Relaxed structures from a DFT study of the reaction Ge2H6(g) → GeH3* + GeH3* (dissociative adsorption) at the two atoms of one dimer (bare Ge and bare Ge) on otherwise H-covered Si0.5Ge0.5(001)-2×1, strained to the lattice of Si (−2.0%)

They can include metastable forms and reference structures, such as a clean host or a free molecule. Learned potentials proposed many of the starting structures, and made any amorphous part.

A slab (Ge59H52Si55), relaxed in r2SCAN+rVV10 with the first 64 atoms held:
166
Lattice="15.3748 0 0 0 15.3748 0 0 0 27.5" pbc="T T F"
H 1.922 0.803 6.033
H 5.766 0.766 6
H 9.609 0.803 6.033
H 13.453 0.766 6
H 1.922 3.04 6.033
H 9.609 3.04 6.033
H 5.766 3.078 6
H 13.453 3.078 6
H 1.922 4.647 6.033
H 5.766 4.647 6.033
H 9.609 4.61 6
H 13.453 4.61 6
H 1.922 6.884 6.033
H 5.766 6.884 6.033
H 9.609 6.921 6
H 13.453 6.921 6
H 1.922 8.453 6
H 5.766 8.453 6
H 9.609 8.453 6
H 13.453 8.491 6.033
H 13.453 10.728 6.033
H 1.922 10.765 6
H 5.766 10.765 6
H 9.609 10.765 6
H 1.922 12.335 6.033
H 5.766 12.335 6.033
H 9.609 12.297 6
H 13.453 12.335 6.033
H 1.922 14.571 6.033
H 5.766 14.571 6.033
H 9.609 14.609 6
H 13.453 14.571 6.033
Si 1.922 1.922 7.018
Ge 5.766 1.922 7.018
Si 9.609 1.922 7.018
Ge 13.453 1.922 7.018
Si 1.922 5.766 7.018
Si 5.766 5.766 7.018
Ge 9.609 5.766 7.018
Ge 13.453 5.766 7.018
Ge 1.922 9.609 7.018
Ge 5.766 9.609 7.018
Ge 9.609 9.609 7.018
Si 13.453 9.609 7.018
Si 1.922 13.453 7.018
Si 5.766 13.453 7.018
Ge 9.609 13.453 7.018
Si 13.453 13.453 7.018
Si 0 1.922 8.424
Ge 3.844 1.922 8.424
Si 7.687 1.922 8.424
Ge 11.531 1.922 8.424
Ge 0 5.766 8.424
Si 3.844 5.766 8.424
Ge 7.687 5.766 8.424
Ge 11.531 5.766 8.424
Ge 0 9.609 8.424
Si 3.844 9.609 8.424
Si 7.687 9.609 8.424
Si 11.531 9.609 8.424
Ge 0 13.453 8.424
Ge 3.844 13.453 8.424
Si 7.687 13.453 8.424
Si 11.531 13.453 8.424
Si 7.681 0.002 9.782
Si 15.341 0.028 9.811
Ge 7.656 3.818 9.836
Si 11.58 3.843 9.828
Ge 15.323 3.813 9.839
Si 3.87 3.87 9.79
Si -0.001 7.688 9.818
Ge 3.851 7.69 9.818
Ge 7.68 7.714 9.849
Ge 11.544 7.718 9.843
Ge 3.858 11.498 9.839
Si 7.687 11.529 9.78
Si 11.536 11.53 9.78
Si 15.364 11.53 9.818
Ge 3.841 0 9.867
Ge 11.559 15.344 9.858
Si 1.897 7.713 11.142
Si 1.892 11.507 11.143
Si 9.607 11.534 11.105
Si 9.572 15.363 11.145
Si 1.868 0.02 11.154
Ge 1.954 3.823 11.155
Ge 9.643 3.816 11.172
Si 9.616 7.726 11.193
Si 13.489 0 11.289
Si 13.425 3.808 11.292
Ge 5.722 3.852 11.313
Ge 5.757 7.698 11.343
Ge 13.496 7.707 11.294
Ge 5.813 11.512 11.297
Ge 13.448 11.547 11.257
Ge 5.803 15.37 11.297
Si 9.581 13.441 12.449
Si 1.926 1.898 12.513
Si 9.592 1.876 12.503
Ge 1.919 5.798 12.517
Ge 9.587 5.795 12.55
Si 1.911 9.61 12.48
Si 9.565 9.646 12.488
Ge 1.9 13.447 12.487
Si 13.443 1.905 12.683
Ge 13.505 5.735 12.738
Si 13.504 9.63 12.709
Si 13.487 13.475 12.696
Ge 5.725 1.918 12.789
Ge 5.788 5.767 12.82
Ge 5.794 9.617 12.836
Ge 5.779 13.442 12.786
Ge 11.444 13.464 13.942
Ge 0.065 1.948 14
Si 3.684 1.903 14.043
Ge 11.442 1.915 13.995
Si 0.107 9.611 13.979
Si 3.689 9.602 14.01
Ge 11.468 9.657 13.955
Si 0.066 13.42 14.01
Si 3.717 13.441 14.028
Si 7.838 13.43 14.014
Ge 7.799 1.897 14.071
Ge 11.487 5.707 14.093
Si 0.118 5.776 14.061
Ge 3.735 5.803 14.121
Si 7.85 9.556 14.092
Ge 7.803 5.881 14.192
Ge 10.567 7.71 15.071
Si 0.643 11.514 15.235
Si 8.379 11.523 15.247
Ge 3.086 3.81 15.341
Si 10.851 3.792 15.319
Si 0.653 3.863 15.29
Si 0.669 7.72 15.252
Si 3.072 7.754 15.306
Ge 3.084 11.521 15.28
Ge 10.814 11.557 15.289
Ge 0.638 15.342 15.294
Si 8.395 15.313 15.285
Ge 3.126 15.35 15.31
Ge 10.825 15.355 15.307
Ge 8.422 3.846 15.377
Ge 8.147 7.789 15.768
H 0.084 7.761 16.627
H 0.07 11.487 16.613
H 7.832 11.568 16.636
H 11.469 3.734 16.676
H 0.067 3.834 16.663
H 3.59 7.821 16.704
H 11.62 7.959 16.672
H 3.637 11.504 16.713
H 11.449 11.559 16.691
H 7.834 15.281 16.667
H 11.436 15.318 16.715
H 0.054 15.357 16.715
H 3.684 15.352 16.741
H 3.641 3.76 16.772
H 7.903 3.771 16.823
H 10.681 6.085 17.976
Ge 11.282 7.472 18.148
H 9.419 10.122 18.084
H 12.671 7.367 18.776
Ge 9.822 9.108 19.139
H 8.6 8.408 19.707
H 10.595 9.797 20.258

A slab (Ge59H52Si55), relaxed in r2SCAN+rVV10 with the first 64 atoms held:
166
Lattice="15.3748 0 0 0 15.3748 0 0 0 27.5" pbc="T T F"
H 1.922 0.803 6.033
H 5.766 0.766 6
H 9.609 0.803 6.033
H 13.453 0.766 6
H 1.922 3.04 6.033
H 9.609 3.04 6.033
H 5.766 3.078 6
H 13.453 3.078 6
H 1.922 4.647 6.033
H 5.766 4.647 6.033
H 9.609 4.61 6
H 13.453 4.61 6
H 1.922 6.884 6.033
H 5.766 6.884 6.033
H 9.609 6.921 6
H 13.453 6.921 6
H 1.922 8.453 6
H 5.766 8.453 6
H 9.609 8.453 6
H 13.453 8.491 6.033
H 13.453 10.728 6.033
H 1.922 10.765 6
H 5.766 10.765 6
H 9.609 10.765 6
H 1.922 12.335 6.033
H 5.766 12.335 6.033
H 9.609 12.297 6
H 13.453 12.335 6.033
H 1.922 14.571 6.033
H 5.766 14.571 6.033
H 9.609 14.609 6
H 13.453 14.571 6.033
Si 1.922 1.922 7.018
Ge 5.766 1.922 7.018
Si 9.609 1.922 7.018
Ge 13.453 1.922 7.018
Si 1.922 5.766 7.018
Si 5.766 5.766 7.018
Ge 9.609 5.766 7.018
Ge 13.453 5.766 7.018
Ge 1.922 9.609 7.018
Ge 5.766 9.609 7.018
Ge 9.609 9.609 7.018
Si 13.453 9.609 7.018
Si 1.922 13.453 7.018
Si 5.766 13.453 7.018
Ge 9.609 13.453 7.018
Si 13.453 13.453 7.018
Si 0 1.922 8.424
Ge 3.844 1.922 8.424
Si 7.687 1.922 8.424
Ge 11.531 1.922 8.424
Ge 0 5.766 8.424
Si 3.844 5.766 8.424
Ge 7.687 5.766 8.424
Ge 11.531 5.766 8.424
Ge 0 9.609 8.424
Si 3.844 9.609 8.424
Si 7.687 9.609 8.424
Si 11.531 9.609 8.424
Ge 0 13.453 8.424
Ge 3.844 13.453 8.424
Si 7.687 13.453 8.424
Si 11.531 13.453 8.424
Si 7.683 0.002 9.783
Si 15.342 0.028 9.811
Ge 7.656 3.817 9.835
Si 11.58 3.842 9.827
Ge 15.32 3.813 9.84
Si 3.866 3.869 9.789
Ge 3.846 7.69 9.818
Ge 7.684 7.715 9.846
Ge 11.548 7.718 9.845
Si 15.37 7.688 9.819
Ge 3.853 11.499 9.837
Si 7.689 11.529 9.78
Si 11.539 11.531 9.778
Si 15.362 11.53 9.818
Ge 3.842 0 9.869
Ge 11.561 15.344 9.858
Si 1.894 7.713 11.145
Si 1.89 11.508 11.144
Si 9.612 11.534 11.105
Si 9.574 15.362 11.148
Si 1.869 0.02 11.155
Ge 1.951 3.823 11.156
Ge 9.642 3.816 11.168
Si 9.615 7.724 11.191
Si 13.492 0 11.289
Ge 5.719 3.846 11.307
Si 13.424 3.811 11.293
Ge 5.76 7.699 11.334
Ge 13.497 7.707 11.304
Ge 5.81 11.521 11.291
Ge 13.448 11.543 11.26
Ge 5.806 15.371 11.3
Si 1.926 1.898 12.514
Si 9.599 1.877 12.504
Ge 1.914 5.798 12.52
Ge 9.622 5.79 12.538
Si 1.906 9.611 12.484
Si 9.602 9.646 12.482
Ge 1.9 13.448 12.488
Si 9.586 13.439 12.452
Si 13.445 1.906 12.682
Ge 13.492 5.731 12.748
Si 13.491 9.634 12.72
Si 13.488 13.476 12.695
Ge 5.725 1.919 12.794
Ge 5.764 5.767 12.806
Ge 5.771 9.621 12.821
Ge 5.78 13.443 12.792
Ge 11.449 13.463 13.945
Ge 0.065 1.949 14.001
Si 3.683 1.903 14.046
Ge 11.448 1.92 13.999
Si 0.101 9.612 13.982
Si 3.681 9.604 14.017
Si 7.847 9.649 14.035
Ge 11.462 9.614 13.978
Si 0.066 13.42 14.011
Si 3.716 13.442 14.031
Si 7.843 13.435 14.019
Ge 7.805 1.89 14.069
Si 0.112 5.775 14.061
Ge 3.727 5.802 14.129
Ge 7.805 5.777 14.133
Ge 11.471 5.75 14.097
Si 0.639 11.514 15.239
Ge 3.082 3.807 15.347
Si 10.888 3.811 15.317
Si 0.649 3.865 15.293
Si 0.661 7.719 15.252
Si 3.061 7.755 15.309
Ge 3.081 11.525 15.286
Si 8.415 11.548 15.269
Ge 10.848 11.547 15.289
Ge 0.637 15.342 15.295
Si 8.404 15.314 15.289
Ge 3.124 15.351 15.313
Ge 10.834 15.357 15.307
Ge 8.46 3.813 15.395
Ge 10.904 7.72 15.378
Ge 8.413 7.767 15.387
H 0.088 7.759 16.63
H 0.068 11.491 16.617
H 7.846 11.555 16.649
H 11.484 3.749 16.684
H 0.064 3.834 16.665
H 3.569 7.821 16.71
H 3.638 11.504 16.716
H 11.449 11.576 16.702
H 7.838 15.285 16.669
H 11.442 15.319 16.717
H 0.053 15.358 16.716
H 3.685 15.352 16.743
H 3.641 3.76 16.776
H 7.901 3.773 16.825
Ge 7.503 7.84 17.62
Ge 11.961 7.839 17.553
H 5.98 7.922 17.551
H 12.913 9.032 17.597
H 12.762 6.564 17.806
H 7.896 6.576 18.379
H 8.03 9.054 18.379
H 10.926 7.997 18.665

A slab (Ge59H52Si55), relaxed in r2SCAN+rVV10 with the first 64 atoms held:
166
Lattice="15.3748 0 0 0 15.3748 0 0 0 27.5" pbc="T T F"
H 1.922 0.803 6.033
H 5.766 0.766 6
H 9.609 0.803 6.033
H 13.453 0.766 6
H 1.922 3.04 6.033
H 9.609 3.04 6.033
H 5.766 3.078 6
H 13.453 3.078 6
H 1.922 4.647 6.033
H 5.766 4.647 6.033
H 9.609 4.61 6
H 13.453 4.61 6
H 1.922 6.884 6.033
H 5.766 6.884 6.033
H 9.609 6.921 6
H 13.453 6.921 6
H 1.922 8.453 6
H 5.766 8.453 6
H 9.609 8.453 6
H 13.453 8.491 6.033
H 13.453 10.728 6.033
H 1.922 10.765 6
H 5.766 10.765 6
H 9.609 10.765 6
H 1.922 12.335 6.033
H 5.766 12.335 6.033
H 9.609 12.297 6
H 13.453 12.335 6.033
H 1.922 14.571 6.033
H 5.766 14.571 6.033
H 9.609 14.609 6
H 13.453 14.571 6.033
Si 1.922 1.922 7.018
Ge 5.766 1.922 7.018
Si 9.609 1.922 7.018
Ge 13.453 1.922 7.018
Si 1.922 5.766 7.018
Si 5.766 5.766 7.018
Ge 9.609 5.766 7.018
Ge 13.453 5.766 7.018
Ge 1.922 9.609 7.018
Ge 5.766 9.609 7.018
Ge 9.609 9.609 7.018
Si 13.453 9.609 7.018
Si 1.922 13.453 7.018
Si 5.766 13.453 7.018
Ge 9.609 13.453 7.018
Si 13.453 13.453 7.018
Si 0 1.922 8.424
Ge 3.844 1.922 8.424
Si 7.687 1.922 8.424
Ge 11.531 1.922 8.424
Ge 0 5.766 8.424
Si 3.844 5.766 8.424
Ge 7.687 5.766 8.424
Ge 11.531 5.766 8.424
Ge 0 9.609 8.424
Si 3.844 9.609 8.424
Si 7.687 9.609 8.424
Si 11.531 9.609 8.424
Ge 0 13.453 8.424
Ge 3.844 13.453 8.424
Si 7.687 13.453 8.424
Si 11.531 13.453 8.424
Si 7.683 0.002 9.783
Si 15.342 0.028 9.811
Ge 7.657 3.817 9.834
Si 11.58 3.842 9.828
Ge 15.318 3.814 9.841
Si 3.864 3.868 9.787
Ge 3.846 7.69 9.817
Ge 7.686 7.715 9.846
Ge 11.549 7.718 9.846
Si 15.369 7.689 9.82
Ge 3.852 11.5 9.836
Si 7.691 11.529 9.781
Si 11.541 11.531 9.778
Si 15.361 11.529 9.82
Ge 3.842 0 9.869
Ge 11.561 15.344 9.859
Si 1.894 7.713 11.145
Si 1.89 11.507 11.144
Si 9.615 11.533 11.105
Si 9.573 15.362 11.148
Si 1.869 0.02 11.155
Ge 1.95 3.823 11.156
Ge 9.642 3.816 11.169
Si 9.617 7.724 11.192
Si 13.492 0.001 11.289
Ge 5.718 3.842 11.302
Si 13.423 3.814 11.298
Ge 5.76 7.699 11.331
Ge 13.497 7.707 11.307
Ge 5.809 11.525 11.286
Ge 13.447 11.54 11.265
Ge 5.806 15.371 11.299
Si 1.926 1.898 12.514
Si 9.598 1.877 12.504
Ge 1.911 5.797 12.519
Ge 9.622 5.79 12.539
Si 1.909 9.611 12.484
Si 9.61 9.645 12.483
Ge 1.9 13.448 12.488
Si 9.584 13.439 12.452
Si 13.444 1.906 12.683
Si 13.491 9.63 12.729
Si 13.488 13.476 12.695
Ge 5.725 1.918 12.792
Ge 13.489 5.734 12.755
Ge 5.761 5.763 12.795
Ge 5.771 9.625 12.813
Ge 5.78 13.443 12.791
Ge 11.447 13.464 13.943
Ge 0.065 1.949 14.002
Si 3.684 1.902 14.044
Ge 11.446 1.92 14
Si 0.106 9.611 13.984
Si 3.686 9.606 14.015
Ge 11.462 9.612 13.997
Si 7.846 9.652 14.021
Si 0.067 13.42 14.011
Si 3.716 13.442 14.03
Si 7.842 13.434 14.02
Ge 7.803 1.89 14.069
Si 0.113 5.777 14.066
Ge 3.729 5.8 14.122
Ge 7.796 5.772 14.123
Ge 11.465 5.752 14.105
Si 0.643 11.514 15.238
Ge 3.086 3.808 15.344
Si 10.882 3.809 15.319
Si 0.653 3.864 15.293
Si 0.676 7.72 15.254
Si 3.075 7.753 15.305
Ge 3.084 11.525 15.285
Si 8.412 11.545 15.266
Ge 10.845 11.554 15.292
Ge 0.638 15.342 15.296
Si 8.403 15.314 15.289
Ge 3.125 15.35 15.313
Ge 10.832 15.357 15.307
Ge 8.454 3.815 15.394
Ge 10.875 7.717 15.39
Ge 8.386 7.767 15.372
H 0.118 7.764 16.637
H 0.071 11.491 16.617
H 7.842 11.542 16.647
H 11.479 3.747 16.686
H 0.073 3.83 16.668
H 3.59 7.816 16.704
H 3.641 11.505 16.715
H 11.446 11.596 16.705
H 7.837 15.285 16.67
H 11.44 15.318 16.716
H 0.055 15.357 16.717
H 3.686 15.352 16.742
H 3.646 3.763 16.773
H 7.894 3.78 16.824
H 6.067 8.7 17.446
H 13.242 7.553 17.645
Ge 11.731 7.765 17.645
Ge 7.362 7.899 17.558
H 7.03 6.503 18.082
H 11.414 9.099 18.314
H 11.075 6.645 18.449
H 8.282 8.598 18.557
